Relaxed surfaces of ScZr2AgTe6 (P-31m)

Miller indices refer to the conventional cell with roughly a = 7.1 Å, c = 6.9 Å. A slab's termination, or an adsorbate's site, needn't be the most stable one. Unless it was free, the lattice is the bulk crystal's, which may come from another functional.

A (0001) slab (4 Ag, 4 Sc, 24 Te and 8 Zr atoms), relaxed in r2SCAN:
40
Lattice="7.0862 0 0 0 12.2737 0 0 0 28.9257" pbc="T T F"
Ag 0.012 0 8.1
Te 4.598 0 9.226
Te 1.24 2.172 9.23
Te 1.24 10.102 9.23
Te 4.727 4.101 9.251
Te 1.169 6.137 9.26
Te 4.727 8.173 9.251
Sc 0.019 0 11.026
Zr 3.585 2.104 10.993
Zr 7.043 4.147 10.966
Sc 3.523 6.137 10.983
Zr 7.043 8.126 10.966
Zr 3.585 10.17 10.993
Te 2.425 0 12.669
Te 5.906 2.08 12.705
Te 2.317 4.049 12.707
Te 5.927 6.137 12.741
Te 2.317 8.224 12.707
Te 5.906 10.194 12.705
Ag 0.051 0 14.468
Ag 3.492 6.137 14.458
Te 4.702 0 16.185
Te 1.227 2.088 16.219
Te 4.723 4.057 16.221
Te 4.723 8.217 16.221
Te 1.227 10.186 16.219
Te 1.118 6.137 16.257
Sc 0.02 0 17.943
Zr 7.045 4.033 17.933
Sc 3.524 6.137 17.899
Zr 7.045 8.241 17.933
Zr 3.587 1.99 17.96
Zr 3.587 10.284 17.96
Te 2.374 0 19.665
Te 5.902 2.036 19.674
Te 2.303 3.965 19.695
Te 6.032 6.137 19.699
Te 2.303 8.308 19.695
Te 5.902 10.237 19.674
Ag 3.531 6.137 20.825

A (0001) slab with H added as an adsorbate (4 Ag, 1 H, 4 Sc, 24 Te and 8 Zr atoms), relaxed in r2SCAN with the first 33 atoms held:
41
Lattice="7.0862 0 0 0 12.2737 0 0 0 28.9257" pbc="T T F"
Ag 0.012 0 6.85
Te 4.598 0 7.976
Te 1.24 2.172 7.98
Te 4.727 4.101 8.001
Te 1.169 6.137 8.01
Te 4.727 8.173 8.001
Te 1.24 10.102 7.98
Zr 3.585 2.104 9.743
Zr 7.043 4.147 9.716
Sc 3.523 6.137 9.733
Zr 7.043 8.126 9.716
Zr 3.585 10.17 9.743
Sc 0.019 0 9.776
Te 2.425 0 11.419
Te 5.906 2.08 11.455
Te 2.317 4.049 11.457
Te 5.927 6.137 11.491
Te 2.317 8.224 11.457
Te 5.906 10.194 11.455
Ag 0.051 0 13.218
Ag 3.492 6.137 13.208
Te 4.702 0 14.935
Te 1.227 2.088 14.969
Te 4.723 4.057 14.971
Te 1.118 6.137 15.007
Te 4.723 8.217 14.971
Te 1.227 10.186 14.969
Sc 3.524 6.137 16.649
Sc 0.02 0 16.693
Zr 3.587 1.99 16.71
Zr 7.045 4.033 16.683
Zr 7.045 8.241 16.683
Zr 3.587 10.284 16.71
Te 2.381 0 18.43
Te 2.298 3.96 18.448
Te 2.298 8.314 18.448
H 6.104 0 18.482
Te 5.866 2.039 18.528
Te 6.019 6.137 18.472
Te 5.866 10.234 18.528
Ag 3.508 6.137 19.589

A (0001) slab with H added as an adsorbate (4 Ag, 1 H, 4 Sc, 24 Te and 8 Zr atoms), relaxed in r2SCAN with the first 33 atoms held:
41
Lattice="7.0862 0 0 0 12.2737 0 0 0 28.9257" pbc="T T F"
Ag 0.012 0 6.85
Te 4.598 0 7.976
Te 1.24 2.172 7.98
Te 4.727 4.101 8.001
Te 1.169 6.137 8.01
Te 4.727 8.173 8.001
Te 1.24 10.102 7.98
Zr 3.585 2.104 9.743
Zr 7.043 4.147 9.716
Sc 3.523 6.137 9.733
Zr 7.043 8.126 9.716
Zr 3.585 10.17 9.743
Sc 0.019 0 9.776
Te 2.425 0 11.419
Te 5.906 2.08 11.455
Te 2.317 4.049 11.457
Te 5.927 6.137 11.491
Te 2.317 8.224 11.457
Te 5.906 10.194 11.455
Ag 0.051 0 13.218
Ag 3.492 6.137 13.208
Te 4.702 0 14.935
Te 1.227 2.088 14.969
Te 4.723 4.057 14.971
Te 1.118 6.137 15.007
Te 4.723 8.217 14.971
Te 1.227 10.186 14.969
Sc 3.524 6.137 16.649
Sc 0.02 0 16.693
Zr 3.587 1.99 16.71
Zr 7.045 4.033 16.683
Zr 7.045 8.241 16.683
Zr 3.587 10.284 16.71
Te 5.9 2.041 18.433
Te 5.899 10.25 18.438
Te 2.293 3.927 18.482
Te 6.039 6.136 18.453
Te 2.295 8.256 18.466
H 2.65 10.624 18.49
Te 2.289 0.165 18.575
Ag 3.55 6.079 19.586

A (0001) slab with H added as an adsorbate (4 Ag, 1 H, 4 Sc, 24 Te and 8 Zr atoms), relaxed in r2SCAN with the first 33 atoms held:
41
Lattice="7.0862 0 0 0 12.2737 0 0 0 28.9257" pbc="T T F"
Ag 0.012 0 6.85
Te 4.598 0 7.976
Te 1.24 2.172 7.98
Te 4.727 4.101 8.001
Te 1.169 6.137 8.01
Te 4.727 8.173 8.001
Te 1.24 10.102 7.98
Zr 3.585 2.104 9.743
Zr 7.043 4.147 9.716
Sc 3.523 6.137 9.733
Zr 7.043 8.126 9.716
Zr 3.585 10.17 9.743
Sc 0.019 0 9.776
Te 2.425 0 11.419
Te 5.906 2.08 11.455
Te 2.317 4.049 11.457
Te 5.927 6.137 11.491
Te 2.317 8.224 11.457
Te 5.906 10.194 11.455
Ag 0.051 0 13.218
Ag 3.492 6.137 13.208
Te 4.702 0 14.935
Te 1.227 2.088 14.969
Te 4.723 4.057 14.971
Te 1.118 6.137 15.007
Te 4.723 8.217 14.971
Te 1.227 10.186 14.969
Sc 3.524 6.137 16.649
Sc 0.02 0 16.693
Zr 3.587 1.99 16.71
Zr 7.045 4.033 16.683
Zr 7.045 8.241 16.683
Zr 3.587 10.284 16.71
Te 5.904 2.025 18.445
Te 6.034 6.137 18.449
Te 5.904 10.249 18.445
Te 2.296 3.95 18.461
Te 2.296 8.323 18.461
H 0.86 0 18.653
Te 2.614 0 18.669
Ag 3.523 6.137 19.564

A (0001) slab with H added as an adsorbate (4 Ag, 1 H, 4 Sc, 24 Te and 8 Zr atoms), relaxed in r2SCAN with the first 33 atoms held:
41
Lattice="7.0862 0 0 0 12.2737 0 0 0 28.9257" pbc="T T F"
Ag 0.012 0 6.85
Te 4.598 0 7.976
Te 1.24 2.172 7.98
Te 4.727 4.101 8.001
Te 1.169 6.137 8.01
Te 4.727 8.173 8.001
Te 1.24 10.102 7.98
Zr 3.585 2.104 9.743
Zr 7.043 4.147 9.716
Sc 3.523 6.137 9.733
Zr 7.043 8.126 9.716
Zr 3.585 10.17 9.743
Sc 0.019 0 9.776
Te 2.425 0 11.419
Te 5.906 2.08 11.455
Te 2.317 4.049 11.457
Te 5.927 6.137 11.491
Te 2.317 8.224 11.457
Te 5.906 10.194 11.455
Ag 0.051 0 13.218
Ag 3.492 6.137 13.208
Te 4.702 0 14.935
Te 1.227 2.088 14.969
Te 4.723 4.057 14.971
Te 1.118 6.137 15.007
Te 4.723 8.217 14.971
Te 1.227 10.186 14.969
Sc 3.524 6.137 16.649
Sc 0.02 0 16.693
Zr 3.587 1.99 16.71
Zr 7.045 4.033 16.683
Zr 7.045 8.241 16.683
Zr 3.587 10.284 16.71
Te 2.338 0.004 18.415
Te 5.893 2.023 18.434
Te 5.892 10.254 18.431
Te 2.302 3.954 18.463
Te 6.032 6.137 18.452
Te 2.298 8.329 18.458
Ag 3.523 6.147 19.57
H 2.468 0.013 20.077

A (0001) slab with CO added as an adsorbate (4 Ag, 1 C, 1 O, 4 Sc, 24 Te and 8 Zr atoms), relaxed in r2SCAN with the first 33 atoms held:
42
Lattice="7.0862 0 0 0 12.2737 0 0 0 28.9257" pbc="T T F"
Ag 0.012 0 6.85
Te 4.598 0 7.976
Te 1.24 2.172 7.98
Te 4.727 4.101 8.001
Te 1.169 6.137 8.01
Te 4.727 8.173 8.001
Te 1.24 10.102 7.98
Zr 3.585 2.104 9.743
Zr 7.043 4.147 9.716
Sc 3.523 6.137 9.733
Zr 7.043 8.126 9.716
Zr 3.585 10.17 9.743
Sc 0.019 0 9.776
Te 2.425 0 11.419
Te 5.906 2.08 11.455
Te 2.317 4.049 11.457
Te 5.927 6.137 11.491
Te 2.317 8.224 11.457
Te 5.906 10.194 11.455
Ag 0.051 0 13.218
Ag 3.492 6.137 13.208
Te 4.702 0 14.935
Te 1.227 2.088 14.969
Te 4.723 4.057 14.971
Te 1.118 6.137 15.007
Te 4.723 8.217 14.971
Te 1.227 10.186 14.969
Sc 3.524 6.137 16.649
Sc 0.02 0 16.693
Zr 3.587 1.99 16.71
Zr 7.045 4.033 16.683
Zr 7.045 8.241 16.683
Zr 3.587 10.284 16.71
Te 2.377 0 18.417
Te 5.906 2.037 18.426
Te 2.32 4.004 18.417
Te 5.988 6.137 18.424
Te 2.321 8.269 18.418
Te 5.906 10.237 18.426
Ag 3.528 6.14 19.772
C 3.502 6.13 21.851
O 3.493 6.102 22.978
